Relaxed structures from a DFT study of InMe3 adsorbed on GaN(0001), with OH on three in four of the top Ga atoms and H2O on the rest

They can include metastable forms and reference structures, such as a clean host or a free molecule. Learned potentials proposed many of the starting structures, and made any amorphous part.

A slab (C3Ga48H33InN48O12), relaxed in r2SCAN+rVV10 with the first 57 atoms held:
145
Lattice="11.0056 0 0 -5.5028 9.5311 0 0 0 33" pbc="T T F"
H 1.828 0.011 5
H -0.904 1.588 5.001
H 1.827 3.166 5.001
H 7.331 3.188 5
H 4.599 4.765 5.001
H 7.33 6.343 5
H 1.828 6.365 5.001
H -0.904 7.942 5.001
H 1.827 9.52 5.001
N 7.339 0.003 6.021
N 4.586 1.588 5.954
N 10.085 1.588 6.021
N 1.836 3.18 6.021
N 7.339 3.174 6.02
N -0.917 4.766 5.954
N 4.582 4.765 6.021
N -3.667 6.357 6.02
N 1.836 6.351 6.021
N -0.921 7.942 6.021
N 4.586 7.942 5.954
N -3.667 9.528 6.02
Ga 3.708 0.068 6.604
Ga 0.917 1.588 6.64
Ga 6.341 1.589 6.604
Ga 3.708 3.109 6.604
Ga -1.795 3.245 6.604
Ga 0.839 4.766 6.604
Ga 6.42 4.765 6.64
Ga -1.795 6.286 6.604
Ga 3.708 6.422 6.604
Ga 0.917 7.942 6.64
Ga 6.342 7.943 6.604
Ga 3.708 9.463 6.603
N 3.668 0 8.56
N 9.171 0 8.56
N 0.917 1.589 8.56
N 6.42 1.589 8.56
N -1.834 3.177 8.56
N 3.668 3.177 8.56
N 0.917 4.766 8.56
N 6.42 4.766 8.56
N -1.834 6.354 8.56
N 3.668 6.354 8.56
N -4.586 7.943 8.56
N 0.917 7.943 8.56
Ga 1.834 0 9.198
Ga 7.337 0 9.198
Ga -0.917 1.589 9.198
Ga 4.586 1.589 9.198
Ga 1.834 3.177 9.198
Ga 7.337 3.177 9.198
Ga -0.917 4.766 9.198
Ga 4.586 4.766 9.198
Ga -3.668 6.354 9.198
Ga 1.834 6.354 9.198
Ga -0.917 7.943 9.198
Ga 4.586 7.943 9.198
N -0.916 1.593 11.137
N 1.837 3.173 11.144
N 7.339 3.162 11.145
N -0.913 4.771 11.137
N 4.585 4.774 11.141
N 7.335 6.338 11.13
N 1.83 6.36 11.143
N -0.915 7.94 11.138
N 4.582 7.959 11.137
N -3.668 9.525 11.132
N 4.594 1.597 11.152
N 1.826 9.527 11.156
Ga 3.674 0.001 11.771
Ga 9.165 0.014 11.802
Ga 0.915 1.578 11.771
Ga 6.423 1.583 11.829
Ga -1.827 3.188 11.791
Ga 3.673 3.184 11.785
Ga 6.425 4.75 11.783
Ga 0.916 4.768 11.785
Ga -1.839 6.352 11.79
Ga 3.668 6.376 11.776
Ga 0.908 7.94 11.816
Ga 6.419 7.926 11.767
N 3.667 0.007 13.703
N 9.162 0.037 13.749
N 0.931 1.566 13.711
N -1.816 3.198 13.721
N 6.418 4.73 13.716
N 0.926 4.756 13.733
N -1.851 6.348 13.723
N 3.677 6.399 13.715
N 6.425 7.913 13.696
N 6.413 1.576 13.808
N 3.673 3.207 13.751
N 0.893 7.926 13.768
Ga 1.829 3.167 14.3
Ga 4.594 4.807 14.293
Ga -3.664 9.502 14.279
Ga -0.903 1.619 14.379
Ga 4.56 1.589 14.39
Ga 7.368 3.169 14.4
Ga -0.914 4.779 14.401
Ga 1.847 6.342 14.371
Ga 7.33 6.33 14.371
Ga -0.956 7.938 14.383
Ga 4.6 7.988 14.369
Ga 1.829 9.51 14.427
O 4.174 1.691 16.189
O -0.54 1.846 16.169
O 1.876 2.918 16.217
O 7.759 3.264 16.189
O -0.688 5.13 16.186
O 4.681 5.117 16.204
O 7.03 6.169 16.195
O 2.124 6.317 16.195
O 4.931 8.144 16.173
O -1.337 8.157 16.175
O -3.726 9.253 16.196
O 1.917 9.262 16.264
H 2.694 2.354 16.421
H 5.555 5.647 16.365
H 1.85 8.297 16.412
H -2.918 8.696 16.415
H -4.598 8.758 16.389
H 1.016 2.455 16.456
H 7.514 5.384 16.503
H 3.892 5.642 16.482
H 4.36 0.858 16.646
H 9.675 2.155 16.634
H 1.389 5.851 16.625
H 4.262 8.656 16.648
H -1.189 4.53 16.748
H -1.127 7.359 16.681
H 7.091 2.942 16.809
H 5.643 2.531 18.057
H 0.637 7.281 18.347
H 10.045 0.584 18.376
In 7.265 0.273 18.579
C 6.395 2.272 18.807
H -0.633 8.415 18.848
H 7.141 3.067 18.874
H 4.171 8.467 18.918
C 0.412 8.135 18.99
C 3.884 9.517 19.009
H 5.869 2.249 19.765
H 9.57 0.285 20.044
H 0.538 7.807 20.024

A slab (C3Ga48H33InN48O12), relaxed in r2SCAN+rVV10 with the first 57 atoms held:
145
Lattice="11.0056 0 0 -5.5028 9.5311 0 0 0 33" pbc="T T F"
H 1.828 0.011 5
H -0.904 1.588 5.001
H 1.827 3.166 5.001
H 7.331 3.188 5
H 4.599 4.765 5.001
H 7.33 6.343 5
H 1.828 6.365 5.001
H -0.904 7.942 5.001
H 1.827 9.52 5.001
N 7.339 0.003 6.021
N 4.586 1.588 5.954
N 10.085 1.588 6.021
N 1.836 3.18 6.021
N 7.339 3.174 6.02
N -0.917 4.766 5.954
N 4.582 4.765 6.021
N -3.667 6.357 6.02
N 1.836 6.351 6.021
N -0.921 7.942 6.021
N 4.586 7.942 5.954
N -3.667 9.528 6.02
Ga 3.708 0.068 6.604
Ga 0.917 1.588 6.64
Ga 6.341 1.589 6.604
Ga 3.708 3.109 6.604
Ga -1.795 3.245 6.604
Ga 0.839 4.766 6.604
Ga 6.42 4.765 6.64
Ga -1.795 6.286 6.604
Ga 3.708 6.422 6.604
Ga 0.917 7.942 6.64
Ga 6.342 7.943 6.604
Ga 3.708 9.463 6.603
N 3.668 0 8.56
N 9.171 0 8.56
N 0.917 1.589 8.56
N 6.42 1.589 8.56
N -1.834 3.177 8.56
N 3.668 3.177 8.56
N 0.917 4.766 8.56
N 6.42 4.766 8.56
N -1.834 6.354 8.56
N 3.668 6.354 8.56
N -4.586 7.943 8.56
N 0.917 7.943 8.56
Ga 1.834 0 9.198
Ga 7.337 0 9.198
Ga -0.917 1.589 9.198
Ga 4.586 1.589 9.198
Ga 1.834 3.177 9.198
Ga 7.337 3.177 9.198
Ga -0.917 4.766 9.198
Ga 4.586 4.766 9.198
Ga -3.668 6.354 9.198
Ga 1.834 6.354 9.198
Ga -0.917 7.943 9.198
Ga 4.586 7.943 9.198
N -0.914 1.602 11.133
N 1.835 3.174 11.138
N 7.333 3.165 11.148
N -0.918 4.767 11.139
N 4.585 4.772 11.14
N 7.339 6.34 11.132
N 1.826 6.362 11.146
N -0.911 7.942 11.148
N 4.587 7.952 11.133
N -3.663 9.528 11.13
N 4.59 1.591 11.152
N 1.825 9.527 11.154
Ga 3.67 -0.001 11.794
Ga 9.172 0.018 11.768
Ga 0.919 1.578 11.776
Ga 6.418 1.581 11.825
Ga -1.836 3.187 11.799
Ga 3.669 3.179 11.779
Ga 0.912 4.764 11.784
Ga 6.423 4.755 11.786
Ga -1.834 6.352 11.793
Ga 3.664 6.368 11.767
Ga -4.576 7.934 11.763
Ga 0.912 7.943 11.83
N 3.667 0.004 13.73
N 9.191 0.028 13.7
N 0.929 1.571 13.704
N 3.667 3.199 13.733
N 9.161 3.192 13.742
N 6.412 4.743 13.723
N 0.917 4.756 13.727
N -1.845 6.346 13.727
N 3.673 6.388 13.712
N -4.57 7.924 13.694
N 6.413 1.566 13.8
N 0.912 7.935 13.8
Ga 1.824 3.167 14.298
Ga 4.588 4.787 14.293
Ga 4.613 7.972 14.264
Ga -0.903 1.614 14.365
Ga 4.563 1.591 14.396
Ga 7.333 3.162 14.407
Ga -0.922 4.773 14.405
Ga 1.842 6.336 14.388
Ga 7.334 6.336 14.361
Ga -0.953 7.941 14.403
Ga -3.664 9.517 14.37
Ga 1.875 9.516 14.41
O -0.543 1.86 16.145
O 4.175 1.814 16.179
O 1.876 2.917 16.215
O 4.468 5.032 16.201
O -0.725 5.086 16.203
O 2.176 6.119 16.191
O 7.009 6.064 16.165
O -1.24 8.011 16.211
O 4.716 8.226 16.188
O -3.885 9.34 16.193
O 2.429 9.528 16.169
O 7.343 3.282 16.252
H 2.737 2.397 16.405
H 3.572 5.512 16.39
H 5.588 8.696 16.399
H 3.91 8.78 16.425
H 1.063 2.386 16.453
H 7.299 4.241 16.452
H 5.247 5.537 16.529
H 1.423 5.686 16.62
H -1.021 7.149 16.597
H -3.068 8.957 16.554
H 9.705 1.835 16.743
H -0.886 4.291 16.724
H -3.492 6.651 16.738
H 4.536 1.176 16.805
H 1.759 9.477 16.864
H 0.11 9.426 17.693
In 7.028 2.417 18.388
C 5.868 0.536 18.545
H 9.571 1.216 18.693
H -1.223 2.979 18.674
H 4.94 4.182 18.732
H 6.451 5.114 18.713
H 4.917 0.793 19.023
C 9.123 2.167 18.991
C 5.976 4.197 19.072
H 0.909 9.429 19.247
H 9.12 2.181 20.084
H 5.977 4.233 20.163

A slab (C3Ga48H33InN48O12), relaxed in r2SCAN+rVV10 with the first 57 atoms held:
145
Lattice="11.0056 0 0 -5.5028 9.5311 0 0 0 33" pbc="T T F"
H 1.828 0.011 5
H -0.904 1.588 5.001
H 1.827 3.166 5.001
H 7.331 3.188 5
H 4.599 4.765 5.001
H 7.33 6.343 5
H 1.828 6.365 5.001
H -0.904 7.942 5.001
H 1.827 9.52 5.001
N 7.339 0.003 6.021
N 4.586 1.588 5.954
N 10.085 1.588 6.021
N 1.836 3.18 6.021
N 7.339 3.174 6.02
N -0.917 4.766 5.954
N 4.582 4.765 6.021
N -3.667 6.357 6.02
N 1.836 6.351 6.021
N -0.921 7.942 6.021
N 4.586 7.942 5.954
N -3.667 9.528 6.02
Ga 3.708 0.068 6.604
Ga 0.917 1.588 6.64
Ga 6.341 1.589 6.604
Ga 3.708 3.109 6.604
Ga -1.795 3.245 6.604
Ga 0.839 4.766 6.604
Ga 6.42 4.765 6.64
Ga -1.795 6.286 6.604
Ga 3.708 6.422 6.604
Ga 0.917 7.942 6.64
Ga 6.342 7.943 6.604
Ga 3.708 9.463 6.603
N 3.668 0 8.56
N 9.171 0 8.56
N 0.917 1.589 8.56
N 6.42 1.589 8.56
N -1.834 3.177 8.56
N 3.668 3.177 8.56
N 0.917 4.766 8.56
N 6.42 4.766 8.56
N -1.834 6.354 8.56
N 3.668 6.354 8.56
N -4.586 7.943 8.56
N 0.917 7.943 8.56
Ga 1.834 0 9.198
Ga 7.337 0 9.198
Ga -0.917 1.589 9.198
Ga 4.586 1.589 9.198
Ga 1.834 3.177 9.198
Ga 7.337 3.177 9.198
Ga -0.917 4.766 9.198
Ga 4.586 4.766 9.198
Ga -3.668 6.354 9.198
Ga 1.834 6.354 9.198
Ga -0.917 7.943 9.198
Ga 4.586 7.943 9.198
N -0.914 1.603 11.133
N 1.836 3.174 11.139
N 7.334 3.165 11.148
N -0.918 4.768 11.141
N 4.586 4.771 11.141
N 7.34 6.34 11.133
N 1.826 6.361 11.146
N -0.91 7.941 11.147
N 4.587 7.952 11.133
N -3.665 9.528 11.129
N 4.592 1.591 11.151
N 1.826 9.527 11.153
Ga 9.173 0.018 11.768
Ga 0.919 1.578 11.776
Ga 6.418 1.582 11.826
Ga -1.835 3.188 11.802
Ga 3.671 3.178 11.781
Ga 0.913 4.763 11.786
Ga 6.424 4.755 11.786
Ga -1.833 6.353 11.797
Ga 3.664 6.368 11.766
Ga -4.576 7.934 11.761
Ga 0.914 7.942 11.828
Ga -1.833 9.53 11.789
N 3.664 0.002 13.72
N 9.193 0.03 13.698
N 0.929 1.571 13.704
N -1.843 3.194 13.745
N 3.67 3.198 13.737
N 6.414 4.742 13.725
N 0.919 4.754 13.728
N -1.842 6.35 13.735
N 3.673 6.388 13.712
N -4.572 7.922 13.692
N 6.412 1.567 13.8
N 0.914 7.934 13.798
Ga 1.827 3.164 14.301
Ga 4.59 4.789 14.291
Ga 4.612 7.972 14.263
Ga -0.902 1.615 14.368
Ga 4.559 1.585 14.395
Ga 7.334 3.161 14.411
Ga -0.92 4.774 14.412
Ga 1.842 6.335 14.387
Ga 7.333 6.336 14.363
Ga -0.949 7.947 14.398
Ga -3.666 9.516 14.365
Ga 1.875 9.517 14.407
O -0.529 1.852 16.147
O 4.182 1.728 16.193
O 1.893 2.905 16.216
O 4.443 5.008 16.199
O -0.707 5.109 16.203
O 2.168 6.112 16.191
O 7.005 6.06 16.166
O -1.213 8.097 16.211
O 4.707 8.219 16.188
O -3.88 9.331 16.189
O 2.436 9.514 16.162
O 7.358 3.285 16.254
H 2.742 2.365 16.4
H 7.306 4.244 16.449
H 3.542 5.49 16.384
H 5.574 8.689 16.401
H 3.895 8.774 16.417
H 1.071 2.386 16.455
H 5.216 5.505 16.548
H -3.069 8.924 16.538
H 1.411 5.681 16.615
H -0.967 7.265 16.643
H 4.338 0.911 16.683
H 9.72 1.881 16.747
H -0.91 4.34 16.747
H -3.504 6.643 16.749
H 1.775 9.459 16.864
H 5.672 0.005 17.81
In 7.106 2.463 18.43
H -1.203 3.316 18.62
C 6.171 0.479 18.66
H 4.891 4.086 18.702
H 6.337 5.119 18.683
H 9.774 1.548 18.776
C 9.23 2.467 19.003
C 5.919 4.18 19.054
H 1.399 9.295 19.05
H 5.401 0.603 19.427
H 9.231 2.567 20.093
H 5.903 4.237 20.145

A slab (C3Ga48H33InN48O12), relaxed in r2SCAN+rVV10 with the first 57 atoms held:
145
Lattice="11.0056 0 0 -5.5028 9.5311 0 0 0 33" pbc="T T F"
H 1.828 0.011 5
H -0.904 1.588 5.001
H 1.827 3.166 5.001
H 7.331 3.188 5
H 4.599 4.765 5.001
H 7.33 6.343 5
H 1.828 6.365 5.001
H -0.904 7.942 5.001
H 1.827 9.52 5.001
N 7.339 0.003 6.021
N 4.586 1.588 5.954
N 10.085 1.588 6.021
N 1.836 3.18 6.021
N 7.339 3.174 6.02
N -0.917 4.766 5.954
N 4.582 4.765 6.021
N -3.667 6.357 6.02
N 1.836 6.351 6.021
N -0.921 7.942 6.021
N 4.586 7.942 5.954
N -3.667 9.528 6.02
Ga 3.708 0.068 6.604
Ga 0.917 1.588 6.64
Ga 6.341 1.589 6.604
Ga 3.708 3.109 6.604
Ga -1.795 3.245 6.604
Ga 0.839 4.766 6.604
Ga 6.42 4.765 6.64
Ga -1.795 6.286 6.604
Ga 3.708 6.422 6.604
Ga 0.917 7.942 6.64
Ga 6.342 7.943 6.604
Ga 3.708 9.463 6.603
N 3.668 0 8.56
N 9.171 0 8.56
N 0.917 1.589 8.56
N 6.42 1.589 8.56
N -1.834 3.177 8.56
N 3.668 3.177 8.56
N 0.917 4.766 8.56
N 6.42 4.766 8.56
N -1.834 6.354 8.56
N 3.668 6.354 8.56
N -4.586 7.943 8.56
N 0.917 7.943 8.56
Ga 1.834 0 9.198
Ga 7.337 0 9.198
Ga -0.917 1.589 9.198
Ga 4.586 1.589 9.198
Ga 1.834 3.177 9.198
Ga 7.337 3.177 9.198
Ga -0.917 4.766 9.198
Ga 4.586 4.766 9.198
Ga -3.668 6.354 9.198
Ga 1.834 6.354 9.198
Ga -0.917 7.943 9.198
Ga 4.586 7.943 9.198
N -0.913 1.6 11.13
N 1.838 3.172 11.145
N 7.335 3.163 11.143
N -0.916 4.776 11.138
N 4.583 4.765 11.146
N 7.337 6.341 11.132
N 1.829 6.356 11.14
N -0.913 7.944 11.145
N 4.585 7.954 11.135
N -3.664 9.525 11.131
N 4.59 1.594 11.158
N 1.822 9.529 11.15
Ga 3.669 0.001 11.796
Ga 9.166 0.019 11.769
Ga 0.918 1.575 11.775
Ga 6.419 1.584 11.83
Ga -1.831 3.191 11.784
Ga 3.669 3.175 11.8
Ga 0.914 4.764 11.787
Ga 6.426 4.752 11.781
Ga -1.838 6.358 11.798
Ga 3.664 6.368 11.765
Ga -4.58 7.932 11.768
Ga 0.915 7.937 11.815
N 3.663 0.006 13.732
N 9.175 0.036 13.703
N 0.926 1.563 13.704
N -1.827 3.203 13.713
N 6.42 4.735 13.713
N 0.92 4.753 13.731
N -1.855 6.361 13.739
N 3.675 6.388 13.708
N 6.423 7.92 13.701
N 6.416 1.575 13.808
N 3.665 3.192 13.784
N 0.919 7.918 13.764
Ga -0.909 1.62 14.342
Ga 1.812 3.16 14.317
Ga 4.598 4.797 14.285
Ga 4.597 7.98 14.27
Ga 4.569 1.581 14.421
Ga 7.363 3.172 14.4
Ga -0.918 4.782 14.396
Ga 1.849 6.331 14.395
Ga 7.32 6.338 14.379
Ga -0.932 7.941 14.387
Ga -3.67 9.506 14.369
Ga 1.854 9.502 14.404
O -0.673 1.812 16.165
O 1.646 2.86 16.232
O 7.707 3.373 16.195
O -0.696 5.072 16.191
O 4.648 5.064 16.189
O 2.208 6.071 16.179
O 6.984 6.241 16.198
O -0.986 8.195 16.199
O 4.658 8.233 16.189
O -3.971 9.418 16.187
O 2.256 9.358 16.194
O 4.306 1.529 16.266
H 0.705 2.438 16.375
H 5.464 5.639 16.384
H 3.822 8.737 16.43
H 5.5 8.755 16.397
H 4.301 0.578 16.498
H 2.314 2.205 16.524
H 7.42 5.436 16.526
H 3.781 5.501 16.454
H 9.54 2.206 16.56
H 1.461 5.654 16.631
H -3.337 8.827 16.618
H -1.327 4.567 16.716
H -0.944 7.348 16.664
H 1.561 8.92 16.701
H 7.116 2.916 16.808
H 7.237 1.382 18.152
H 2.75 4.173 18.192
In 4.569 2.131 18.646
H -1.652 8.972 18.625
H 2.384 0.43 18.777
C 6.741 2.021 18.886
H 7.228 2.998 18.907
C 3.532 4.024 18.936
H 4.213 4.875 18.912
C 3.423 0.327 19.097
H 6.908 1.56 19.864
H 3.053 3.995 19.918
H 3.422 0.162 20.177

A slab (C3Ga48H33InN48O12), relaxed in r2SCAN+rVV10 with the first 57 atoms held:
145
Lattice="11.0056 0 0 -5.5028 9.5311 0 0 0 33" pbc="T T F"
H 1.828 0.011 5
H -0.904 1.588 5.001
H 1.827 3.166 5.001
H 7.331 3.188 5
H 4.599 4.765 5.001
H 7.33 6.343 5
H 1.828 6.365 5.001
H -0.904 7.942 5.001
H 1.827 9.52 5.001
N 7.339 0.003 6.021
N 4.586 1.588 5.954
N 10.085 1.588 6.021
N 1.836 3.18 6.021
N 7.339 3.174 6.02
N -0.917 4.766 5.954
N 4.582 4.765 6.021
N -3.667 6.357 6.02
N 1.836 6.351 6.021
N -0.921 7.942 6.021
N 4.586 7.942 5.954
N -3.667 9.528 6.02
Ga 3.708 0.068 6.604
Ga 0.917 1.588 6.64
Ga 6.341 1.589 6.604
Ga 3.708 3.109 6.604
Ga -1.795 3.245 6.604
Ga 0.839 4.766 6.604
Ga 6.42 4.765 6.64
Ga -1.795 6.286 6.604
Ga 3.708 6.422 6.604
Ga 0.917 7.942 6.64
Ga 6.342 7.943 6.604
Ga 3.708 9.463 6.603
N 3.668 0 8.56
N 9.171 0 8.56
N 0.917 1.589 8.56
N 6.42 1.589 8.56
N -1.834 3.177 8.56
N 3.668 3.177 8.56
N 0.917 4.766 8.56
N 6.42 4.766 8.56
N -1.834 6.354 8.56
N 3.668 6.354 8.56
N -4.586 7.943 8.56
N 0.917 7.943 8.56
Ga 1.834 0 9.198
Ga 7.337 0 9.198
Ga -0.917 1.589 9.198
Ga 4.586 1.589 9.198
Ga 1.834 3.177 9.198
Ga 7.337 3.177 9.198
Ga -0.917 4.766 9.198
Ga 4.586 4.766 9.198
Ga -3.668 6.354 9.198
Ga 1.834 6.354 9.198
Ga -0.917 7.943 9.198
Ga 4.586 7.943 9.198
N -0.914 1.605 11.14
N 4.589 1.594 11.145
N 1.836 3.172 11.141
N 7.345 3.17 11.15
N 4.591 4.771 11.144
N 1.831 6.347 11.139
N 7.336 6.347 11.139
N -0.916 7.934 11.141
N 4.579 7.957 11.132
N -3.662 9.525 11.126
N 1.823 9.526 11.143
N -0.923 4.77 11.153
Ga 9.165 0.022 11.77
Ga 0.923 1.572 11.776
Ga 6.421 1.588 11.809
Ga -1.831 3.187 11.829
Ga 3.672 3.181 11.779
Ga 0.91 4.759 11.79
Ga 6.432 4.756 11.794
Ga -1.842 6.355 11.814
Ga 3.667 6.369 11.767
Ga 0.914 7.931 11.796
Ga 6.417 7.942 11.765
Ga -1.828 9.528 11.779
N 9.163 0.042 13.706
N 0.941 1.555 13.704
N 3.675 3.199 13.746
N 0.919 4.742 13.736
N 6.425 4.745 13.73
N 3.678 6.389 13.713
N 0.918 7.905 13.736
N 6.4 7.947 13.693
N -1.821 9.528 13.706
N 6.415 1.575 13.761
N -1.827 3.192 13.792
N -1.864 6.361 13.769
Ga 1.831 3.151 14.298
Ga 4.597 4.793 14.289
Ga 4.584 7.988 14.288
Ga -0.89 1.604 14.376
Ga 4.577 1.581 14.365
Ga -0.915 4.79 14.443
Ga 1.846 6.328 14.376
Ga 7.295 6.357 14.38
Ga -0.92 7.946 14.381
Ga -3.645 9.498 14.375
Ga 1.83 9.506 14.355
Ga 7.329 3.165 14.468
O -0.478 1.419 16.169
O 4.277 1.694 16.193
O 1.915 2.746 16.208
O 4.59 5.066 16.207
O -0.679 5.16 16.217
O 2.177 6.1 16.178
O 6.82 6.34 16.174
O -0.883 8.151 16.218
O 4.398 8.311 16.218
O -3.618 9.187 16.186
O 2.037 9.294 16.187
H 3.408 8.578 16.341
H 1.164 2.108 16.372
H 2.807 2.263 16.363
C 7.297 3.168 16.449
H 3.712 5.517 16.419
H 5.406 5.665 16.381
H -2.715 8.913 16.425
H 4.854 9.18 16.407
H -4.128 7.259 16.492
H 1.275 8.812 16.544
H 4.427 0.839 16.619
H 1.389 5.698 16.579
H -0.868 7.261 16.608
H 7.819 2.25 16.73
H 7.808 4.098 16.718
H 6.259 3.149 16.783
H -0.856 2.024 16.863
H -0.812 4.439 16.875
O -1.086 3.166 18.061
H -0.325 3.111 18.645
H -2.769 5.919 18.657
H 7.973 0.597 18.83
In 8.011 3.274 18.987
H 6.63 5.597 19.336
H 6.393 1.136 19.431
C 7.688 5.349 19.407
C 7.47 1.271 19.523
H -2.958 5.609 20.403
H 7.768 1.035 20.544
